Relaxed structures from a DFT study of interstitial H in amorphous In-Ga-Zn oxide (In:Ga:Zn = 2:1:3)

They can include metastable forms and reference structures, such as a clean host or a free molecule. Learned potentials proposed many of the starting structures, and made any amorphous part.

A periodic cell (Ga12HIn24O90Zn36, charge +1), relaxed in r2SCAN:
163
Lattice="12.5641 0 0 0 12.5641 0 0 0 12.5641" pbc="T T T"
In 9.722 1.56 0.103
O 8.562 10.218 0.124
Zn 5.51 7.073 0.212
O 2.763 2.034 0.301
O 3.755 4.897 0.421
O 10.298 5.61 0.535
O 0.88 6.908 0.455
Zn 4.121 9.798 0.456
In 0.315 8.893 0.711
O 5.755 2.254 0.786
O 6.59 5.549 0.786
O 3.936 11.916 0.774
O 0.652 0.32 0.883
Ga 0.905 2.157 0.91
Zn 2.661 6.384 0.861
O 3.912 7.914 0.95
O 11.511 2.504 1.123
Zn 1.974 11.559 1.128
O 8.633 3.133 1.16
O 6.989 8.219 1.435
Ga 11.577 12.284 1.447
O 11.636 10.41 1.641
In 5.242 4.152 1.667
O 9.79 0.232 1.826
Zn 8.822 11.133 1.849
O 6.926 11.749 1.874
Zn 6.603 1.155 2.065
Ga 10.498 6.073 2.298
O 11.306 7.772 2.298
Zn 6.54 9.83 2.398
O 1.53 8.766 2.683
O 4.61 9.941 2.714
Zn 4.216 11.931 2.685
O 1.138 2.649 2.833
Zn 11.768 3.315 2.871
O 2.396 6.049 2.859
In 7.13 6.617 2.861
Ga 8.443 3.573 2.988
O 8.924 5.561 3.003
Ga 10.891 9.392 3.046
O 11.93 5.231 3.099
O 5.091 6.325 3.077
In 3.706 7.873 3.075
O 2.266 11.749 3.086
In 0.579 6.933 3.181
O 6.71 4.204 3.271
O 9.165 9.892 3.343
O 11.849 0.252 3.45
O 7.854 1.707 3.44
Zn 2.219 4.212 3.406
O 4.072 3.53 3.493
Zn 9.909 1.177 3.553
O 5.279 0.599 3.693
O 10.111 3.104 3.915
In 1.193 0.758 4.088
In 1.59 10.056 4.322
Zn 5.288 4.895 4.444
Ga 4.52 2.061 4.536
O 11.912 9.953 4.502
O 6.783 10.496 4.542
In 7.308 12.537 4.52
O 7.105 7.806 4.7
Zn 4.843 10.195 4.671
Ga 8.346 9.176 4.941
Zn 11.059 11.633 4.894
O 3.351 8.885 4.966
O 9.373 12.517 4.993
O 9.886 7.908 5.085
O 0.294 7.401 5.21
O 2.86 1.544 5.266
O 1.603 4.834 5.389
O 1.37 11.633 5.638
O 5.721 2.574 5.832
Zn 10.811 3.28 5.788
O 7.88 5.329 5.756
Zn 11.516 8.616 5.949
O 12.516 2.237 5.956
Ga 0.14 5.794 6.022
Ga 9.376 6.379 5.98
Zn 1.761 2.983 6.126
O 4.95 5.724 6.061
O 10.915 5.283 6.335
H 11.794 0.628 6.358
In 7.558 3.446 6.371
O 4.459 11.086 6.386
O 7.25 0.112 6.629
Zn 3.174 5.511 6.579
In 6.508 6.945 6.646
O 8.464 10.018 6.639
Zn 3.01 12.529 6.652
O 11.347 12.418 6.776
O 9.377 2.565 6.864
Zn 9.29 0.537 6.963
In 6.543 10.74 7.105
In 3.694 9.195 7.184
O 1.613 9.295 7.346
Zn 6.029 1.315 7.393
O 8.54 7.302 7.421
O 5.735 8.767 7.533
In 0.375 11.092 7.544
O 2.803 3.816 7.561
O 11.414 9.504 7.627
O 0.46 6.202 7.846
O 1.522 0.366 7.906
Zn 0.025 1.806 7.9
O 3.197 7.066 7.924
O 4.337 0.757 8.047
O 6.982 2.784 8.315
Ga 1.452 7.699 8.259
In 9.372 9.225 8.365
O 12.215 3.664 8.68
O 6.256 5.978 8.714
In 11.133 5.54 8.808
In 3.867 2.544 8.889
Zn 1.44 4.374 8.907
O 9.28 0.748 8.978
O 9.166 4.84 8.992
O 6.431 11.306 9.186
In 9.031 2.778 9.319
O 3.827 10.028 9.265
In 8.158 6.682 9.446
O 10.439 7.551 9.388
Zn 6.43 4.212 9.499
In 4.225 6.172 9.619
Zn 4.591 12.031 9.564
O 12.205 1.121 9.694
O 0.242 10.852 9.686
Zn 11.841 9.049 9.763
O 9.733 10.78 9.839
Zn 1.495 0.613 9.864
O 7.777 8.727 9.884
Zn 8.128 12.033 9.88
O 2.117 2.541 9.963
O 1.145 8.196 10.006
In 5.76 9.265 9.951
Zn 10.992 12.292 10.019
O 4.575 4.086 10.08
O 2.284 5.485 10.293
In 2.085 10.175 10.446
Zn 12.154 2.844 10.532
O 2.888 12.203 10.73
O 5.003 1.239 10.834
O 11.771 5.607 10.823
O 5.081 7.493 10.906
O 7.439 3.424 10.997
O 10.236 2.95 11.14
Zn 0.871 6.544 11.127
O 8.51 6.703 11.532
Zn 10.537 7.025 11.517
In 2.792 3.759 11.58
O 7.76 0.556 11.701
Ga 6.503 1.958 11.677
O 11.364 8.824 11.755
Zn 10.242 10.444 11.798
O 5.645 10.165 11.868
Ga 3.717 0.684 12.098
O 0.702 3.509 12.116
O 10.826 12.328 12.069
Zn 7.916 8.471 12.208
Zn 6.938 11.432 12.429
Zn 11.515 4.291 12.473
In 8.336 4.792 12.476
O 1.98 9.982 12.529

A periodic cell (Ga12HIn24O90Zn36, charge +1), relaxed in HSE06:
163
Lattice="12.5641 0 0 0 12.5641 0 0 0 12.5641" pbc="T T T"
In 9.733 1.571 0.109
O 8.578 10.196 0.14
Zn 5.474 7.053 0.215
O 2.753 2.029 0.284
O 3.739 4.875 0.442
O 0.89 6.929 0.444
O 10.274 5.615 0.513
Zn 4.123 9.799 0.468
In 0.318 8.899 0.699
O 5.773 2.258 0.795
O 6.573 5.549 0.782
O 3.926 11.923 0.765
O 0.643 0.329 0.882
Ga 0.9 2.162 0.906
Zn 2.655 6.379 0.886
O 3.905 7.914 0.968
O 11.509 2.513 1.115
O 8.637 3.142 1.147
Zn 1.968 11.568 1.113
Ga 11.577 12.285 1.446
O 6.986 8.214 1.51
O 11.644 10.412 1.638
In 5.248 4.138 1.657
O 9.8 0.24 1.824
Zn 8.834 11.138 1.856
O 6.939 11.74 1.875
Zn 6.606 1.139 2.072
Ga 10.491 6.079 2.272
O 11.298 7.775 2.296
Zn 6.54 9.838 2.463
O 1.513 8.768 2.686
O 4.6 9.947 2.731
Zn 4.208 11.93 2.676
O 1.139 2.648 2.829
Zn 11.768 3.323 2.862
O 2.379 6.063 2.874
In 7.119 6.604 2.896
Ga 8.44 3.574 2.976
O 8.915 5.562 2.966
Ga 10.902 9.396 3.042
O 11.929 5.242 3.053
O 5.083 6.349 3.103
In 3.695 7.882 3.082
O 2.257 11.754 3.077
In 0.564 6.942 3.184
O 6.709 4.215 3.252
O 7.85 1.705 3.446
Zn 2.224 4.217 3.403
O 9.18 9.894 3.352
O 11.857 0.26 3.451
O 4.078 3.526 3.49
Zn 9.897 1.179 3.555
O 5.278 0.592 3.695
O 10.108 3.107 3.901
In 1.2 0.752 4.071
In 1.59 10.066 4.306
Zn 5.275 4.898 4.434
Ga 4.527 2.058 4.53
O 11.915 9.957 4.496
O 6.787 10.501 4.531
In 7.308 12.54 4.537
O 7.12 7.8 4.71
Zn 4.847 10.183 4.694
Ga 8.36 9.167 4.945
Zn 11.071 11.649 4.894
O 3.335 8.895 4.96
O 9.369 12.518 4.994
O 9.889 7.903 5.094
O 2.859 1.544 5.246
O 0.284 7.386 5.205
O 1.607 4.835 5.398
O 1.367 11.627 5.625
O 7.892 5.317 5.741
O 5.741 2.558 5.816
Zn 10.797 3.284 5.785
Zn 11.521 8.62 5.94
O 12.507 2.246 5.97
Ga 0.146 5.792 6.035
Ga 9.38 6.372 5.98
Zn 1.755 2.979 6.116
O 4.978 5.69 6.08
O 10.922 5.284 6.332
H 11.808 0.63 6.357
In 7.546 3.461 6.385
O 4.46 11.082 6.404
O 7.24 0.086 6.633
Zn 3.193 5.496 6.593
In 6.517 6.941 6.646
O 8.456 10.004 6.637
Zn 3.012 12.533 6.645
O 11.361 12.423 6.772
O 9.356 2.574 6.853
Zn 9.286 0.555 6.959
In 6.545 10.718 7.122
In 3.694 9.197 7.191
Zn 6.036 1.314 7.388
O 8.542 7.278 7.41
O 1.627 9.29 7.355
O 5.718 8.759 7.471
In 0.384 11.09 7.538
O 2.794 3.803 7.564
O 11.417 9.51 7.625
O 1.523 0.362 7.89
Zn 0.016 1.808 7.902
O 0.456 6.21 7.85
O 3.201 7.051 7.933
O 4.342 0.78 8.054
O 6.983 2.794 8.314
Ga 1.464 7.694 8.261
In 9.375 9.222 8.351
O 12.22 3.677 8.689
O 6.263 5.978 8.727
In 11.134 5.54 8.819
In 3.847 2.546 8.894
Zn 1.445 4.382 8.912
O 9.266 0.772 8.982
O 9.173 4.848 9.025
O 6.426 11.301 9.185
In 9.02 2.793 9.335
O 3.846 9.999 9.279
In 8.158 6.699 9.441
O 10.437 7.55 9.378
Zn 6.422 4.208 9.508
In 4.232 6.17 9.621
Zn 4.596 12.034 9.558
O 12.209 1.113 9.684
O 0.287 10.852 9.666
Zn 1.495 0.589 9.845
O 7.762 8.736 9.756
Zn 11.853 9.065 9.753
O 9.735 10.786 9.826
Zn 8.124 12.036 9.875
O 2.116 2.534 9.973
O 1.15 8.197 9.998
In 5.775 9.261 9.979
Zn 10.953 12.331 10.02
O 4.563 4.086 10.067
O 2.297 5.483 10.302
In 2.101 10.164 10.44
Zn 12.17 2.832 10.524
O 2.899 12.194 10.718
O 5.009 1.24 10.85
O 11.774 5.617 10.819
O 5.084 7.484 10.903
O 7.438 3.427 11.01
O 10.246 2.93 11.132
Zn 0.876 6.55 11.12
O 8.491 6.737 11.535
Zn 10.536 7.035 11.491
In 2.781 3.758 11.583
O 7.755 0.546 11.703
Ga 6.51 1.951 11.688
O 11.373 8.834 11.746
Zn 10.236 10.448 11.779
O 5.655 10.146 11.881
Ga 3.71 0.683 12.084
O 0.697 3.508 12.115
O 10.811 12.337 12.069
Zn 7.952 8.424 12.371
Zn 6.95 11.412 12.446
Zn 11.494 4.288 12.451
In 8.317 4.811 12.485
O 1.975 9.985 12.517

A periodic cell (Ga12HIn24O90Zn36, charge +1), relaxed in r2SCAN:
163
Lattice="12.5641 0 0 0 12.5641 0 0 0 12.5641" pbc="T T T"
In 9.75 1.548 0.09
O 8.582 10.204 0.105
Zn 5.476 7.093 0.206
O 2.771 2.022 0.312
Zn 4.084 9.788 0.394
O 10.347 5.607 0.526
O 0.864 6.904 0.482
O 3.656 4.874 0.559
O 6.53 5.543 0.748
In 0.301 8.888 0.721
O 3.88 11.901 0.7
O 5.775 2.23 0.761
O 0.664 0.332 0.932
Ga 0.902 2.168 0.891
Zn 2.626 6.386 0.959
O 3.873 7.925 0.955
O 11.512 2.509 1.129
O 8.633 3.12 1.126
Zn 1.948 11.538 1.138
O 6.964 8.216 1.4
Ga 11.59 12.277 1.45
In 5.239 4.101 1.618
O 11.679 10.417 1.676
O 9.81 0.216 1.813
Zn 8.822 11.123 1.835
O 6.921 11.696 1.797
Zn 6.593 1.069 2.011
Ga 10.493 6.098 2.292
O 11.303 7.809 2.342
Zn 6.515 9.83 2.347
Zn 4.199 11.919 2.615
O 1.52 8.783 2.724
O 4.604 9.955 2.716
O 1.123 2.686 2.812
Zn 11.728 3.334 2.872
O 8.874 5.571 2.879
In 7.11 6.646 2.857
Ga 8.382 3.54 2.958
O 2.379 6.057 2.987
O 11.892 5.243 3.143
O 5.081 6.418 3.124
In 3.671 7.929 3.087
Ga 10.927 9.454 3.108
O 2.256 11.747 3.113
O 6.675 4.21 3.227
In 0.552 6.942 3.211
O 7.853 1.657 3.345
O 9.181 9.913 3.34
O 11.872 0.26 3.467
Zn 9.927 1.179 3.533
O 4.065 3.546 3.451
Zn 2.197 4.199 3.507
O 5.287 0.564 3.607
O 10.021 3.133 3.869
In 1.213 0.828 4.014
Ga 4.551 2.047 4.41
Zn 5.234 4.929 4.372
In 1.585 10.089 4.369
In 7.346 0.035 4.566
O 11.92 10.009 4.595
O 6.807 10.553 4.554
O 7.1 7.848 4.692
Zn 4.869 10.242 4.661
Ga 8.359 9.207 4.921
O 9.418 0.042 5.038
O 3.36 8.933 4.983
O 2.906 1.525 5.145
O 9.881 7.895 5.056
Zn 11.197 11.835 5.082
O 0.332 7.306 5.257
H 0.256 3.23 5.568
O 1.586 4.569 5.569
O 5.773 2.44 5.71
O 12.236 2.456 5.669
O 7.91 5.338 5.728
Zn 10.416 3.388 5.777
O 1.396 11.631 5.767
Zn 11.527 8.528 5.915
Ga 9.386 6.401 6.008
O 5.083 5.562 6.11
Ga 0.179 5.701 6.087
O 10.901 5.293 6.376
O 4.479 11.104 6.387
Zn 2.212 2.708 6.576
In 7.254 3.636 6.58
Zn 3.262 5.487 6.614
In 6.521 6.98 6.621
O 8.487 10.006 6.633
Zn 3.032 12.54 6.613
O 7.291 0.082 6.671
Zn 9.329 0.563 7.007
O 9.103 2.652 6.973
O 11.354 12.461 6.959
In 6.568 10.717 7.091
In 3.68 9.22 7.177
Zn 5.948 1.21 7.272
O 1.593 9.264 7.34
O 8.532 7.318 7.425
O 5.727 8.764 7.524
In 0.206 10.965 7.471
O 1.634 1.109 7.56
Zn 12.26 1.595 7.584
O 11.392 9.336 7.634
O 3.125 3.923 7.751
O 0.479 6.178 7.88
O 3.233 7.069 7.897
O 4.292 0.753 8.066
Ga 1.477 7.667 8.264
O 6.464 2.837 8.377
In 9.366 9.224 8.372
O 12.247 3.616 8.608
O 6.287 5.983 8.72
In 11.171 5.487 8.823
Zn 1.514 4.225 8.927
O 9.252 0.792 9.01
O 9.158 4.832 9.009
In 4.243 2.602 9.063
O 3.816 10.029 9.249
O 6.449 11.277 9.18
In 9.082 2.793 9.365
O 10.408 7.5 9.415
Zn 1.651 0.809 9.522
O 12.297 1.053 9.541
In 8.199 6.699 9.456
Zn 4.601 11.999 9.511
In 4.22 6.151 9.627
O 0.23 10.83 9.582
Zn 6.517 4.333 9.691
Zn 11.848 8.97 9.753
O 9.758 10.794 9.811
O 7.783 8.732 9.904
In 5.753 9.249 9.931
Zn 8.146 12.026 9.865
O 2.341 2.587 9.966
O 1.162 8.195 10.006
Zn 11.106 12.245 9.999
O 2.284 5.476 10.287
Zn 12.222 2.734 10.431
O 4.692 4.19 10.378
In 2.055 10.218 10.412
O 2.835 12.257 10.59
O 5.028 1.227 10.823
O 11.799 5.608 10.824
O 5.053 7.506 10.899
O 7.547 3.37 11.006
O 10.341 2.901 11.119
Zn 0.903 6.537 11.14
Zn 10.555 7.009 11.528
In 2.808 3.789 11.624
O 8.512 6.695 11.551
O 7.788 0.529 11.696
Ga 6.541 1.929 11.675
O 11.373 8.828 11.743
O 5.624 10.159 11.839
Zn 10.247 10.449 11.767
Ga 3.645 0.677 12.015
O 0.697 3.441 12.037
O 10.873 12.316 12.052
Zn 7.921 8.468 12.191
Zn 11.508 4.248 12.388
Zn 6.95 11.397 12.375
O 1.944 9.992 12.497
In 8.343 4.833 12.552

A periodic cell (Ga12HIn24O90Zn36, charge +1), relaxed in HSE06:
163
Lattice="12.5641 0 0 0 12.5641 0 0 0 12.5641" pbc="T T T"
In 9.758 1.555 0.089
O 8.598 10.188 0.12
Zn 5.457 7.086 0.233
O 2.761 2.017 0.286
Zn 4.095 9.783 0.405
O 10.317 5.608 0.507
O 0.877 6.918 0.487
O 3.656 4.858 0.563
O 6.519 5.541 0.75
In 0.308 8.888 0.713
O 3.869 11.906 0.682
O 5.79 2.233 0.756
Ga 0.896 2.18 0.872
O 0.666 0.345 0.967
Zn 2.627 6.373 0.988
O 3.865 7.922 0.976
O 11.51 2.518 1.111
O 8.631 3.126 1.109
Zn 1.946 11.54 1.115
Ga 11.588 12.272 1.432
O 6.958 8.217 1.482
In 5.243 4.086 1.604
O 11.697 10.418 1.675
O 9.825 0.227 1.808
Zn 8.834 11.131 1.843
O 6.936 11.694 1.799
Zn 6.596 1.063 2.009
Ga 10.482 6.105 2.269
O 11.297 7.811 2.342
Zn 6.53 9.843 2.443
Zn 4.2 11.91 2.593
O 1.51 8.778 2.733
O 4.595 9.957 2.729
O 1.118 2.691 2.79
O 8.862 5.577 2.846
Zn 11.715 3.342 2.857
Ga 8.374 3.538 2.94
In 7.102 6.636 2.9
O 2.368 6.064 3.001
O 11.888 5.252 3.09
In 3.66 7.941 3.096
Ga 10.943 9.458 3.105
O 2.255 11.735 3.104
O 6.669 4.215 3.211
O 5.077 6.449 3.164
In 0.541 6.942 3.207
O 7.847 1.65 3.347
O 9.203 9.92 3.348
O 4.061 3.542 3.44
O 11.881 0.271 3.483
Zn 9.919 1.185 3.537
Zn 2.189 4.2 3.519
O 5.28 0.56 3.593
In 1.234 0.829 3.928
O 10.007 3.142 3.853
Ga 4.542 2.037 4.391
Zn 5.209 4.928 4.356
In 1.588 10.09 4.36
O 6.816 10.546 4.5
In 7.347 0.025 4.56
O 11.931 10.008 4.591
O 7.119 7.844 4.71
Zn 4.871 10.233 4.681
Ga 8.376 9.202 4.924
O 9.412 0.053 5.043
O 3.35 8.936 4.985
O 2.885 1.516 5.103
O 9.883 7.896 5.061
Zn 11.206 11.849 5.087
O 0.327 7.278 5.246
H 0.194 3.233 5.635
O 1.563 4.538 5.566
O 5.755 2.439 5.689
O 12.154 2.481 5.73
O 7.931 5.331 5.723
Zn 10.359 3.42 5.779
O 1.414 11.578 5.794
Zn 11.539 8.518 5.899
Ga 9.391 6.404 6.013
O 5.152 5.509 6.128
Ga 0.187 5.691 6.101
O 10.904 5.308 6.384
O 4.49 11.096 6.4
Zn 2.193 2.718 6.537
O 7.256 0.059 6.646
In 7.191 3.668 6.565
In 6.541 6.984 6.628
O 8.467 10.001 6.629
Zn 3.022 12.544 6.598
Zn 3.337 5.477 6.67
Zn 9.296 0.591 6.995
O 9.037 2.686 6.965
O 11.356 12.413 6.97
In 6.565 10.704 7.122
In 3.683 9.225 7.185
Zn 5.939 1.218 7.254
O 8.541 7.306 7.421
O 1.615 9.236 7.37
O 1.639 1.128 7.535
O 5.713 8.758 7.477
In 0.208 10.922 7.46
Zn 12.259 1.546 7.565
O 11.392 9.315 7.629
O 3.114 3.903 7.742
O 0.488 6.181 7.884
O 3.261 7.053 7.927
O 4.287 0.759 8.063
O 6.403 2.864 8.348
Ga 1.506 7.644 8.286
In 9.371 9.229 8.356
O 12.253 3.649 8.64
O 6.301 5.999 8.742
In 11.18 5.497 8.838
Zn 1.526 4.233 8.935
O 9.213 0.83 8.98
In 4.237 2.609 9.051
O 9.174 4.849 9.057
O 6.453 11.279 9.186
O 3.834 10.013 9.264
In 9.089 2.814 9.364
O 10.408 7.502 9.416
Zn 1.667 0.827 9.492
O 12.306 1.05 9.526
In 8.204 6.723 9.458
Zn 4.604 12.002 9.499
O 0.251 10.818 9.565
Zn 6.51 4.329 9.682
In 4.24 6.163 9.667
O 7.783 8.753 9.789
Zn 11.857 8.956 9.752
O 9.775 10.807 9.8
Zn 8.164 12.043 9.862
O 2.356 2.593 9.967
O 1.172 8.194 10.012
In 5.777 9.255 9.957
Zn 11.161 12.216 10.01
O 2.303 5.485 10.301
Zn 12.219 2.729 10.418
O 4.684 4.194 10.368
In 2.066 10.213 10.402
O 2.832 12.254 10.573
O 5.031 1.23 10.824
O 11.801 5.627 10.832
O 5.08 7.513 10.915
O 7.545 3.369 10.999
O 10.342 2.882 11.111
Zn 0.911 6.537 11.149
Zn 10.548 7.016 11.517
In 2.809 3.789 11.621
O 8.489 6.729 11.561
O 7.791 0.525 11.698
Ga 6.547 1.924 11.669
O 11.38 8.831 11.746
Zn 10.238 10.443 11.751
O 5.638 10.146 11.853
Ga 3.64 0.677 11.992
O 0.697 3.446 12.026
O 10.882 12.313 12.059
Zn 7.944 8.431 12.347
Zn 11.494 4.251 12.366
Zn 6.962 11.383 12.394
O 1.938 9.992 12.48
In 8.323 4.846 12.553

A periodic cell (Ga12HIn24O90Zn36, charge +1), relaxed in r2SCAN:
163
Lattice="12.5641 0 0 0 12.5641 0 0 0 12.5641" pbc="T T T"
In 9.774 1.53 0.072
O 8.604 10.161 0.089
Zn 5.476 7.082 0.176
O 2.767 2.018 0.266
O 0.867 6.891 0.403
Zn 4.091 9.793 0.437
O 3.654 4.828 0.487
O 10.368 5.605 0.454
O 5.761 2.169 0.739
O 6.504 5.53 0.723
In 0.304 8.876 0.681
O 3.918 11.902 0.732
O 0.633 0.321 0.819
Ga 0.903 2.151 0.887
Zn 2.63 6.366 0.861
O 3.889 7.893 0.931
O 11.523 2.53 1.12
O 8.634 3.098 1.106
Zn 1.953 11.572 1.105
O 6.954 8.187 1.489
Ga 11.625 12.275 1.519
In 5.226 4.039 1.559
O 11.676 10.404 1.647
O 9.832 0.21 1.792
Zn 8.862 11.115 1.802
O 6.965 11.684 1.788
Zn 6.622 1.043 1.996
Ga 10.521 6.083 2.224
O 11.324 7.791 2.285
Zn 6.532 9.844 2.384
O 8.885 5.538 2.746
O 1.524 8.765 2.672
O 4.585 9.945 2.676
Zn 4.154 11.921 2.659
O 1.141 2.662 2.807
Zn 11.775 3.316 2.886
Ga 8.396 3.517 2.945
O 2.384 6.048 2.857
In 7.091 6.567 2.865
In 3.641 7.92 3.046
O 11.897 5.239 3.114
Ga 10.928 9.421 3.079
O 2.221 11.803 3.073
O 6.676 4.231 3.162
In 0.567 6.927 3.184
O 7.871 1.653 3.334
O 5.071 6.458 3.276
O 9.177 9.867 3.28
O 4.084 3.49 3.44
Zn 2.219 4.2 3.392
O 11.87 0.26 3.454
Zn 9.937 1.152 3.534
O 5.33 0.52 3.61
O 10.073 3.1 3.866
In 1.174 0.83 4.22
Zn 5.213 4.87 4.343
In 1.573 10.102 4.276
Ga 4.602 2.003 4.439
O 11.914 10.011 4.543
O 6.83 10.459 4.46
In 7.35 12.553 4.539
Zn 4.892 10.167 4.627
O 7.234 7.684 4.753
Ga 8.376 9.178 4.875
O 9.947 7.936 5.005
O 3.35 8.926 4.953
O 9.41 12.558 5.011
Zn 11.205 11.812 5.099
O 3.03 1.463 5.25
O 0.349 7.336 5.216
O 1.769 4.811 5.413
O 8.343 4.97 5.505
O 5.888 2.402 5.665
Zn 9.985 3.666 5.713
O 1.392 11.598 5.663
O 0.417 1.991 5.942
Ga 9.395 6.435 5.883
Zn 11.585 8.568 5.906
Ga 0.236 5.707 6.016
Zn 2.006 2.96 6.213
O 5.353 5.344 6.177
O 10.962 5.341 6.344
O 4.566 11.044 6.345
Zn 3.225 12.462 6.528
O 7.312 0.014 6.649
In 7.105 3.799 6.629
Zn 3.403 5.451 6.581
O 8.46 9.93 6.6
In 6.499 7.045 6.674
Zn 9.306 0.564 6.989
O 9.052 2.636 7.034
O 11.306 12.436 6.984
In 6.589 10.685 7.146
In 3.655 9.233 7.152
H 1.299 0.72 7.289
Zn 6.057 1.228 7.273
O 8.51 7.176 7.34
O 1.595 9.233 7.343
O 5.681 8.761 7.501
In 0.28 11.009 7.513
Zn 11.967 1.718 7.577
O 3.046 3.823 7.596
O 11.423 9.368 7.62
O 0.537 6.11 7.837
O 3.287 7.021 7.831
O 1.747 0.101 7.899
O 4.375 0.738 8.013
Ga 1.511 7.614 8.227
In 9.398 9.224 8.33
O 6.418 2.862 8.379
O 12.168 3.59 8.532
In 11.143 5.493 8.721
O 6.282 5.958 8.723
Zn 1.472 4.207 8.812
O 9.233 0.778 9.019
In 4.177 2.576 8.951
O 9.138 4.838 9.019
O 3.823 10.022 9.239
O 6.426 11.276 9.205
In 9.055 2.792 9.34
In 8.2 6.699 9.441
O 10.402 7.494 9.351
O 12.248 1.081 9.464
Zn 4.566 12.014 9.497
In 4.199 6.145 9.62
Zn 6.476 4.318 9.731
O 7.753 8.723 9.667
Zn 11.872 8.969 9.728
O 0.215 10.795 9.653
Zn 1.537 0.718 9.78
O 2.265 2.537 9.842
O 9.738 10.774 9.787
Zn 8.14 12.002 9.879
O 1.189 8.15 9.965
In 5.761 9.252 9.959
Zn 11.046 12.268 9.96
O 2.256 5.432 10.206
O 4.62 4.152 10.29
Zn 12.185 2.763 10.385
In 2.067 10.181 10.414
O 11.784 5.567 10.732
O 2.864 12.214 10.675
O 5.018 1.233 10.795
O 5.054 7.487 10.875
O 7.528 3.364 11.014
O 10.321 2.899 11.099
Zn 0.879 6.496 11.076
In 2.778 3.743 11.538
Zn 10.572 6.987 11.464
Ga 6.543 1.895 11.648
O 8.495 6.728 11.554
O 7.775 0.495 11.688
O 11.369 8.8 11.709
Zn 10.268 10.445 11.735
O 5.652 10.096 11.881
Ga 3.709 0.669 12.05
O 0.691 3.408 11.99
O 10.837 12.319 11.989
Zn 11.51 4.221 12.359
Zn 7.995 8.392 12.4
Zn 6.962 11.362 12.375
O 1.968 9.98 12.505
In 8.35 4.832 12.56

A periodic cell (Ga12HIn24O90Zn36, charge +1), relaxed in HSE06:
163
Lattice="12.5641 0 0 0 12.5641 0 0 0 12.5641" pbc="T T T"
In 9.857 1.532 0.084
O 8.623 10.149 0.075
Zn 5.482 7.087 0.185
O 2.732 1.991 0.251
O 10.348 5.611 0.446
O 0.879 6.917 0.405
Zn 4.076 9.786 0.446
O 3.632 4.792 0.512
O 5.779 2.179 0.738
O 6.508 5.515 0.705
In 0.298 8.886 0.681
O 3.898 11.912 0.726
O 0.571 0.315 0.85
Ga 0.886 2.149 0.892
Zn 2.634 6.358 0.88
O 3.89 7.883 0.949
O 11.534 2.559 1.13
O 8.66 3.092 1.087
Zn 1.94 11.594 1.078
In 5.236 4.037 1.545
O 6.961 8.175 1.504
O 11.692 10.399 1.699
O 9.905 0.196 1.8
Zn 8.902 11.109 1.775
O 7.003 11.67 1.796
Ga 11.694 12.258 1.755
Zn 6.621 1.023 1.985
Ga 10.52 6.074 2.212
O 11.32 7.781 2.29
Zn 6.535 9.842 2.398
O 8.885 5.539 2.743
O 1.517 8.761 2.681
O 4.584 9.947 2.681
Zn 4.132 11.914 2.654
O 1.144 2.647 2.82
Zn 11.782 3.321 2.904
Ga 8.398 3.512 2.919
O 2.38 6.053 2.872
In 7.098 6.562 2.873
O 6.684 4.228 3.139
O 11.903 5.244 3.088
In 3.639 7.917 3.052
Ga 10.919 9.386 3.11
O 2.195 11.807 3.069
In 0.565 6.926 3.182
O 7.868 1.636 3.325
O 5.084 6.474 3.278
O 9.178 9.863 3.279
O 4.099 3.489 3.436
Zn 2.231 4.194 3.39
O 11.884 0.281 3.561
O 5.328 0.51 3.598
Zn 9.893 1.157 3.552
O 10.061 3.101 3.864
In 1.21 0.826 4.262
Zn 5.227 4.877 4.329
In 1.57 10.101 4.27
Ga 4.622 2.003 4.422
O 6.828 10.449 4.451
In 7.338 12.532 4.532
O 11.912 10.009 4.552
Zn 4.896 10.145 4.64
O 7.253 7.668 4.753
O 3.341 8.926 4.943
Ga 8.372 9.173 4.873
O 9.952 7.944 5.011
O 9.391 12.551 5.018
O 3.062 1.461 5.248
O 0.343 7.319 5.205
Zn 11.182 11.792 5.154
O 1.771 4.808 5.428
O 8.334 4.98 5.52
O 5.903 2.41 5.645
Zn 9.962 3.689 5.71
O 1.395 11.581 5.661
Ga 9.396 6.441 5.88
Zn 11.601 8.56 5.912
O 0.468 1.967 5.969
Ga 0.241 5.706 6.026
Zn 2.042 2.964 6.215
O 5.363 5.351 6.167
O 10.964 5.348 6.338
O 4.565 11.032 6.354
Zn 3.242 12.461 6.537
In 7.099 3.799 6.623
Zn 3.419 5.449 6.604
O 8.441 9.918 6.595
O 7.279 12.562 6.63
In 6.508 7.04 6.673
Zn 9.273 0.587 6.981
O 9.038 2.655 7.038
O 11.302 12.433 7.015
In 3.655 9.229 7.151
In 6.583 10.671 7.159
H 1.306 0.707 7.255
Zn 6.048 1.239 7.256
O 8.509 7.167 7.334
O 1.607 9.222 7.339
O 5.666 8.751 7.441
In 0.292 11.004 7.517
Zn 11.992 1.725 7.576
O 3.054 3.825 7.617
O 11.425 9.375 7.617
O 0.528 6.131 7.837
O 1.749 0.101 7.875
O 3.29 7.011 7.857
O 4.378 0.75 8.023
Ga 1.521 7.615 8.235
In 9.393 9.217 8.311
O 6.389 2.878 8.355
O 12.179 3.619 8.537
In 11.151 5.506 8.734
O 6.288 5.959 8.732
Zn 1.485 4.217 8.83
O 9.196 0.808 9.007
In 4.172 2.576 8.967
O 9.156 4.849 9.037
O 3.829 9.996 9.245
O 6.412 11.261 9.199
O 10.394 7.504 9.342
O 12.257 1.095 9.441
In 9.065 2.815 9.355
In 8.199 6.703 9.433
Zn 4.563 12.006 9.488
In 4.205 6.143 9.635
O 7.721 8.712 9.602
O 0.257 10.792 9.631
Zn 6.462 4.309 9.725
Zn 11.875 8.994 9.723
O 9.71 10.77 9.725
Zn 1.538 0.705 9.755
O 2.269 2.531 9.854
Zn 8.123 12.01 9.888
Zn 10.945 12.349 9.865
O 1.19 8.156 9.962
In 5.759 9.247 9.979
O 2.268 5.434 10.229
O 4.61 4.154 10.293
Zn 12.19 2.763 10.377
In 2.074 10.17 10.41
O 11.789 5.598 10.734
O 2.866 12.202 10.663
O 5.001 1.253 10.801
O 5.056 7.481 10.879
O 7.528 3.355 11.002
O 10.333 2.917 11.096
Zn 0.89 6.513 11.08
Zn 10.568 7.009 11.449
In 2.768 3.733 11.545
O 8.491 6.729 11.543
Ga 6.542 1.887 11.643
O 7.72 0.462 11.669
O 11.369 8.831 11.712
Zn 10.265 10.495 11.684
O 10.733 12.377 11.833
O 5.635 10.086 11.888
Ga 3.697 0.665 12.031
O 0.687 3.406 11.99
Zn 11.513 4.245 12.341
Zn 8.031 8.372 12.447
Zn 6.961 11.336 12.389
In 8.35 4.824 12.547
O 1.957 9.984 12.498
